Relaxed structures: P-6m2 WC(10-10) on Pm-3m AuZn(100)

5 cells of WC(10-10) on 4 of AuZn(100), with [2-423] along [010]; the film is strained by −0.9% and −3.3% in the plane and +1.2% along its normal. The learned potential PET-MAD placed the film on the substrate, for up to three pairs of terminations. DFT then relaxed up to 6 Å on each side of the interface, with the rest of the substrate held and the rest of the film rigid, and the same atoms of each slab alone.

The interface (16 Au, 25 C, 25 W and 16 Zn atoms), relaxed in r2SCAN+rVV10:
82
Lattice="6.2797 0 0 0 6.2797 0 0 0 38.4" pbc="T T F"
Au 3.136 3.137 7.439
Au 6.275 3.137 7.439
Au 3.136 6.277 7.439
Au 6.275 6.277 7.439
Zn 1.567 1.57 8.852
Zn 4.707 1.57 8.852
Zn 1.567 4.71 8.852
Zn 4.707 4.71 8.852
Au 0.002 0.003 10.508
Au 3.142 0.003 10.508
Au 0.002 3.143 10.508
Au 3.142 3.143 10.508
Zn 1.57 1.573 12.052
Zn 4.71 1.573 12.052
Zn 1.57 4.713 12.052
Zn 4.71 4.713 12.052
Au 0.023 0.022 13.624
Au 3.155 3.146 13.593
Au 6.27 3.136 13.595
Au 3.12 6.26 13.625
Zn 4.673 1.569 15.145
Zn 4.752 4.711 15.144
Zn 1.614 1.655 15.172
Zn 1.538 4.626 15.171
Au 0.043 0.051 16.64
Au 3.113 6.226 16.645
Au 6.194 3.047 16.766
Au 3.237 3.232 16.771
Zn 1.586 1.589 18.199
Zn 1.569 4.685 18.205
Zn 4.383 1.417 18.357
Zn 5.065 4.863 18.358
C 4.735 6.275 20.039
C 0.984 1.263 20.099
C 3.507 2.48 20.119
C 5.965 3.792 20.119
C 2.207 5.009 20.098
W 2.844 0.619 20.848
W 1.596 3.136 20.843
W 0.347 5.652 20.848
W 5.371 1.883 20.854
W 4.1 4.388 20.855
C 5.992 0.623 22.53
C 2.225 1.882 22.532
C 4.736 3.136 22.542
C 0.968 4.389 22.532
C 3.48 5.649 22.53
W 4.11 1.252 23.391
W 0.342 2.507 23.395
W 2.851 3.764 23.395
W 5.362 5.019 23.391
W 1.596 6.276 23.392
C 0.969 1.252 25.077
C 3.481 2.507 25.077
C 5.993 3.763 25.077
C 2.225 5.019 25.077
C 4.737 6.275 25.077
W 2.85 0.625 25.938
W 5.362 1.88 25.938
W 1.595 3.136 25.938
W 4.106 4.392 25.938
W 0.339 5.648 25.938
C 5.989 0.623 27.625
C 2.221 1.879 27.625
C 4.733 3.135 27.625
C 0.966 4.391 27.625
C 3.477 5.647 27.625
W 4.105 1.252 28.495
W 0.338 2.508 28.495
W 2.849 3.764 28.495
W 5.361 5.02 28.495
W 1.593 6.276 28.495
C 0.963 1.25 30.196
C 3.475 2.505 30.196
C 5.987 3.761 30.196
C 2.219 5.017 30.196
C 4.731 6.273 30.196
W 2.848 0.623 30.97
W 5.36 1.879 30.97
W 1.592 3.135 30.97
W 4.104 4.391 30.97
W 0.336 5.647 30.97

The strained slab of P-6m2 WC(10-10) alone (25 C and 25 W atoms), relaxed in r2SCAN+rVV10:
50
Lattice="6.2797 0 0 0 6.2797 0 0 0 24" pbc="T T F"
C 0.975 1.251 6.606
C 3.487 2.507 6.606
C 5.999 3.763 6.606
C 2.231 5.019 6.606
C 4.743 6.274 6.606
W 2.859 0.623 7.248
W 5.371 1.879 7.248
W 1.603 3.135 7.248
W 4.115 4.391 7.248
W 0.347 5.646 7.248
C 5.999 0.623 8.965
C 2.231 1.878 8.965
C 4.743 3.134 8.965
C 0.975 4.39 8.965
C 3.487 5.646 8.965
W 4.115 1.251 9.815
W 0.347 2.507 9.815
W 2.859 3.763 9.815
W 5.371 5.019 9.815
W 1.603 6.274 9.815
C 0.976 1.25 11.502
C 3.488 2.506 11.502
C 6 3.762 11.502
C 2.232 5.018 11.502
C 4.744 6.274 11.502
W 2.857 0.623 12.364
W 5.369 1.879 12.364
W 1.601 3.135 12.364
W 4.113 4.391 12.364
W 0.345 5.647 12.364
C 5.996 0.622 14.05
C 2.228 1.878 14.05
C 4.74 3.134 14.05
C 0.972 4.39 14.05
C 3.484 5.646 14.05
W 4.112 1.251 14.92
W 0.344 2.507 14.92
W 2.856 3.763 14.92
W 5.368 5.019 14.92
W 1.6 6.275 14.92
C 0.97 1.248 16.622
C 3.482 2.504 16.622
C 5.994 3.76 16.622
C 2.226 5.016 16.622
C 4.738 6.272 16.622
W 2.855 0.622 17.395
W 5.367 1.878 17.395
W 1.599 3.134 17.395
W 4.111 4.39 17.395
W 0.343 5.646 17.395

The interface (16 Au, 25 C, 25 W and 16 Zn atoms), relaxed in r2SCAN+rVV10:
82
Lattice="6.2797 0 0 0 6.2797 0 0 0 38.4" pbc="T T F"
Zn 1.566 1.569 7.421
Zn 4.706 1.569 7.421
Zn 1.566 4.709 7.421
Zn 4.706 4.709 7.421
Au 3.137 3.138 8.795
Au 6.277 3.138 8.795
Au 3.137 6.277 8.795
Au 6.277 6.277 8.795
Zn 1.568 1.57 10.409
Zn 4.708 1.57 10.409
Zn 1.568 4.709 10.409
Zn 4.708 4.709 10.409
Au 3.138 3.137 11.943
Au 6.278 3.137 11.943
Au 3.138 6.277 11.943
Au 6.278 6.277 11.943
Zn 1.582 1.557 13.521
Zn 4.691 1.552 13.525
Zn 1.587 4.717 13.522
Zn 4.692 4.725 13.524
Au 6.275 3.14 15.006
Au 3.128 0 15.122
Au 3.14 3.137 15.123
Au 0.008 6.275 15.109
Zn 1.564 1.601 16.647
Zn 4.738 1.552 16.635
Zn 1.542 4.703 16.65
Zn 4.706 4.697 16.635
Au 3.139 0.001 18.018
Au 6.253 3.14 17.99
Au 3.144 3.135 18.237
Au 0.015 6.278 18.249
C 3.162 0.006 20.119
C 5.691 1.246 20.12
C 1.92 2.538 20.118
C 4.407 3.754 20.12
C 0.633 5.047 20.121
W 1.282 0.635 20.844
W 3.787 1.888 20.846
W 0.023 3.146 20.827
W 2.538 4.404 20.845
W 5.042 5.657 20.845
C 4.42 0.633 22.531
C 0.652 1.89 22.525
C 3.162 3.146 22.535
C 5.673 4.402 22.526
C 1.905 5.659 22.53
W 0.023 0.006 23.387
W 2.536 1.263 23.39
W 5.048 2.519 23.387
W 1.277 3.774 23.387
W 3.789 5.03 23.39
C 3.164 0.006 25.073
C 5.675 1.262 25.073
C 1.907 2.518 25.073
C 4.419 3.774 25.073
C 0.652 5.03 25.073
W 1.277 0.635 25.934
W 3.789 1.891 25.934
W 0.021 3.147 25.934
W 2.533 4.403 25.934
W 5.045 5.659 25.934
C 4.416 0.634 27.621
C 0.648 1.89 27.621
C 3.16 3.146 27.621
C 5.672 4.402 27.621
C 1.904 5.657 27.621
W 0.02 0.007 28.49
W 2.532 1.263 28.49
W 5.044 2.519 28.49
W 1.276 3.775 28.49
W 3.788 5.031 28.49
C 3.157 0.004 30.192
C 5.669 1.26 30.192
C 1.901 2.516 30.192
C 4.413 3.772 30.192
C 0.646 5.028 30.192
W 1.275 0.634 30.965
W 3.786 1.89 30.965
W 0.019 3.146 30.965
W 2.53 4.402 30.965
W 5.042 5.657 30.965
